Relaxed structures: Ti4InN3

In Ti4InN3, every N atom was replaced by O, P or As. Each began in the structure of Ti4InN3, and the atoms and the lattice relaxed within its symmetry.

Ti4InN3 (P63/mmc), relaxed in r2SCAN (VASP):
{"group": "P6_3/mmc", "cell": {"a": 3.025, "c": 23.931}, "sites": [["In", "2c", "1/3", "2/3", 0.25], ["N", "2a", 0, 0, 0], ["N", "4f", "1/3", "2/3", 0.6026], ["Ti", "4e", 0, 0, 0.1494], ["Ti", "4f", "1/3", "2/3", 0.0523]]}

Ti4InN3 (P63/mmc), relaxed in PBEsol (VASP):
{"group": "P6_3/mmc", "cell": {"a": 3.002, "c": 23.731}, "sites": [["In", "2c", "1/3", "2/3", 0.25], ["N", "2a", 0, 0, 0], ["N", "4f", "1/3", "2/3", 0.6029], ["Ti", "4e", 0, 0, 0.1492], ["Ti", "4f", "1/3", "2/3", 0.0523]]}

Ti4InO3 (P63/mmc), unstable to distortion according to a learned potential, relaxed in PBEsol (VASP):
{"group": "P6_3/mmc", "cell": {"a": 3.0, "c": 24.004}, "sites": [["In", "2c", "1/3", "2/3", 0.25], ["O", "2a", 0, 0, 0], ["O", "4f", "1/3", "2/3", 0.6007], ["Ti", "4e", 0, 0, 0.1521], ["Ti", "4f", "1/3", "2/3", 0.0495]]}

Ti4InP3 (P63/mmc), relaxed in PBEsol (VASP):
{"group": "P6_3/mmc", "cell": {"a": 3.431, "c": 25.672}, "sites": [["In", "2c", "1/3", "2/3", 0.25], ["P", "2a", 0, 0, 0], ["P", "4f", "1/3", "2/3", 0.614], ["Ti", "4e", 0, 0, 0.1644], ["Ti", "4f", "1/3", "2/3", 0.0588]]}

Ti4InAs3 (P63/mmc), relaxed in PBEsol (VASP):
{"group": "P6_3/mmc", "cell": {"a": 3.551, "c": 26.126}, "sites": [["As", "2a", 0, 0, 0], ["As", "4f", "1/3", "2/3", 0.6166], ["In", "2c", "1/3", "2/3", 0.25], ["Ti", "4e", 0, 0, 0.1692], ["Ti", "4f", "1/3", "2/3", 0.0602]]}

Ti4InO3 (P63/mmc), held on the lattice of Ti4InN3, relaxed in r2SCAN (VASP):
{"group": "P6_3/mmc", "cell": {"a": 3.026, "c": 23.926}, "sites": [["In", "2c", "1/3", "2/3", 0.25], ["O", "2a", 0, 0, 0], ["O", "4f", "1/3", "2/3", 0.5998], ["Ti", "4e", 0, 0, 0.1528], ["Ti", "4f", "1/3", "2/3", 0.0488]]}

Ti4InO3 (P63/mmc), held on the lattice of Ti4InN3, relaxed in PBEsol (VASP):
{"group": "P6_3/mmc", "cell": {"a": 3.004, "c": 23.719}, "sites": [["In", "2c", "1/3", "2/3", 0.25], ["O", "2a", 0, 0, 0], ["O", "4f", "1/3", "2/3", 0.6008], ["Ti", "4e", 0, 0, 0.1521], ["Ti", "4f", "1/3", "2/3", 0.0497]]}
